Relaxed structures: R-3m PtCoO2(01-12) on Fm-3m Cu(110)

3 cells of PtCoO2(01-12) on 6 of Cu(110), with [01-1-1] along [1-1-1]; the film is strained by +3.5% and +0.4% in the plane and −1.3% along its normal. The learned potential PET-MAD placed the film on the substrate, for up to three pairs of terminations. DFT then relaxed up to 6 Å on each side of the interface, with the rest of the substrate held and the rest of the film rigid, and the same atoms of each slab alone.

The interface (15 Co, 60 Cu, 30 O and 15 Pt atoms), relaxed in r2SCAN+rVV10:
120
Lattice="5.0479 3.5694 0 -5.0479 7.1388 0 0 0 36" pbc="T T F"
Cu -1.258 1.783 6.544
Cu 1.266 1.783 6.544
Cu -3.782 5.352 6.544
Cu -1.258 5.352 6.544
Cu 1.266 5.352 6.544
Cu -1.258 8.921 6.544
Cu -2.52 3.568 7.679
Cu 0.004 3.568 7.679
Cu 2.528 3.568 7.679
Cu -5.044 7.137 7.679
Cu -2.52 7.137 7.679
Cu 0.004 7.137 7.679
Cu -1.257 1.785 8.976
Cu 1.267 1.785 8.976
Cu -3.781 5.354 8.976
Cu -1.257 5.354 8.976
Cu 1.267 5.354 8.976
Cu -1.257 8.924 8.976
Cu 0.001 0 10.211
Cu -2.523 3.569 10.211
Cu 0.001 3.569 10.211
Cu 2.525 3.569 10.211
Cu -2.523 7.139 10.211
Cu 0.001 7.139 10.211
Cu -1.262 1.785 11.45
Cu 1.262 1.785 11.45
Cu -3.786 5.354 11.45
Cu -1.262 5.354 11.45
Cu 1.262 5.354 11.45
Cu -1.262 8.924 11.45
Cu -0.006 3.563 12.707
Cu 2.518 3.572 12.714
Cu 5.042 3.576 12.723
Cu -2.524 7.147 12.698
Cu 0.001 7.147 12.699
Cu 2.521 7.129 12.712
Cu -3.792 5.363 13.946
Cu -1.264 5.36 13.916
Cu 1.253 5.354 13.949
Cu -1.267 8.938 13.949
Cu 1.248 1.785 13.954
Cu 3.774 5.343 13.987
Cu 0.002 3.549 15.196
Cu -2.509 3.586 15.208
Cu 2.507 3.562 15.234
Cu -2.557 7.162 15.17
Cu -0.006 7.152 15.194
Cu 5.023 3.577 15.265
Cu -1.276 5.396 16.374
Cu 1.31 5.406 16.431
Cu -1.276 8.915 16.446
Cu 1.199 1.742 16.537
Cu 1.24 8.931 16.461
Cu 3.785 5.353 16.605
Cu -0.059 3.732 17.57
Cu -2.517 7.066 17.587
Cu 2.459 3.538 17.651
Cu -2.534 3.678 17.718
Cu 0.075 7.132 17.661
Cu -0.016 10.57 17.854
O 0.137 4.803 19.277
O -1.547 7.248 19.295
O 1.846 2.51 19.355
Co -1.623 5.376 19.738
Co 0.084 3.005 19.83
Pt 1.718 5.947 19.784
Co -3.301 7.798 19.783
Pt 0.038 8.409 19.845
Pt 3.433 3.597 19.951
O -0.011 1.173 20.327
O -1.723 3.525 20.28
O -3.39 5.939 20.284
O -1.216 5.676 21.597
O -2.89 8.063 21.649
O 0.464 3.307 21.66
Co 0.385 1.455 22.129
Co -1.315 3.833 22.104
Pt 2.042 4.44 22.148
Co -2.983 6.211 22.102
Pt 0.37 6.797 22.111
Pt -1.306 9.173 22.161
O -1.402 1.988 22.615
O -4.756 6.739 22.617
O 1.963 7.93 22.603
O 0.784 1.742 23.947
O -0.9 4.124 23.93
O -2.579 6.499 23.932
Co -0.99 2.272 24.426
Pt 2.374 2.866 24.426
Co -2.673 4.651 24.426
Pt 0.691 5.246 24.426
Co -4.356 7.031 24.426
Pt -0.991 7.625 24.426
O 3.972 3.996 24.917
O 2.29 6.375 24.917
O 0.607 8.755 24.917
O -0.582 2.561 26.235
O -2.264 4.94 26.235
O -3.947 7.32 26.235
Pt 1.015 3.69 26.693
Co 4.384 4.287 26.741
Pt -0.667 6.069 26.693
Co 2.701 6.667 26.741
Pt -2.35 8.449 26.693
Co 1.018 9.046 26.741
O 2.613 4.819 27.203
O 0.93 7.199 27.203
O -0.753 9.579 27.203
O -0.278 0.991 28.589
O -1.96 3.371 28.589
O -3.643 5.751 28.589
Pt 1.348 2.145 28.953
Pt -0.335 4.524 28.953
Co 2.928 5.043 29.004
Pt -2.017 6.904 28.953
Co 1.245 7.422 29.004
Co -0.437 9.802 29.004
O 2.893 3.233 29.474
O 1.21 5.613 29.474
O -0.473 7.992 29.474

The strained slab of R-3m PtCoO2(01-12) alone (15 Co, 30 O and 15 Pt atoms), relaxed in r2SCAN+rVV10:
60
Lattice="5.0479 3.5694 0 -5.0479 7.1388 0 0 0 24" pbc="T T F"
O 1.855 2.519 6.92
O 0.173 4.898 6.919
O -1.51 7.278 6.92
Co 0.145 3.094 7.406
Co -1.537 5.474 7.406
Co -3.22 7.853 7.406
Pt 3.4 3.611 7.46
Pt 1.717 5.99 7.46
Pt 0.034 8.37 7.46
O -0.014 1.197 7.838
O -1.697 3.576 7.838
O -3.38 5.956 7.838
O 0.457 3.315 9.214
O -1.226 5.694 9.214
O -2.908 8.074 9.214
Co 0.361 1.462 9.673
Co -1.321 3.842 9.673
Pt 2.042 4.435 9.722
Co -3.004 6.222 9.673
Pt 0.359 6.815 9.722
Pt -1.324 9.194 9.722
O 3.634 5.561 10.185
O 1.952 7.941 10.185
O 0.269 10.321 10.185
O 0.768 1.75 11.508
O -0.914 4.13 11.508
O -2.597 6.509 11.508
Co -1.006 2.28 12
Pt 2.359 2.875 12
Co -2.688 4.66 12
Pt 0.676 5.255 12
Co -4.371 7.04 12
Pt -1.006 7.634 12
O 3.957 4.004 12.491
O 2.275 6.384 12.491
O 0.592 8.764 12.491
O -0.597 2.569 13.809
O -2.279 4.949 13.809
O -3.962 7.328 13.809
Pt 1 3.698 14.267
Co 4.368 4.296 14.315
Pt -0.682 6.078 14.267
Co 2.686 6.675 14.315
Pt -2.365 8.458 14.267
Co 1.003 9.055 14.315
O 2.598 4.828 14.777
O 0.915 7.208 14.777
O -0.768 9.588 14.777
O -0.293 1 16.164
O -1.976 3.38 16.164
O -3.658 5.759 16.164
Pt 1.333 2.154 16.527
Pt -0.35 4.533 16.527
Pt -2.033 6.913 16.527
Co 2.913 5.051 16.578
Co 1.23 7.431 16.578
Co -0.453 9.811 16.578
O 2.878 3.242 17.048
O 1.195 5.622 17.048
O -0.488 8.001 17.048
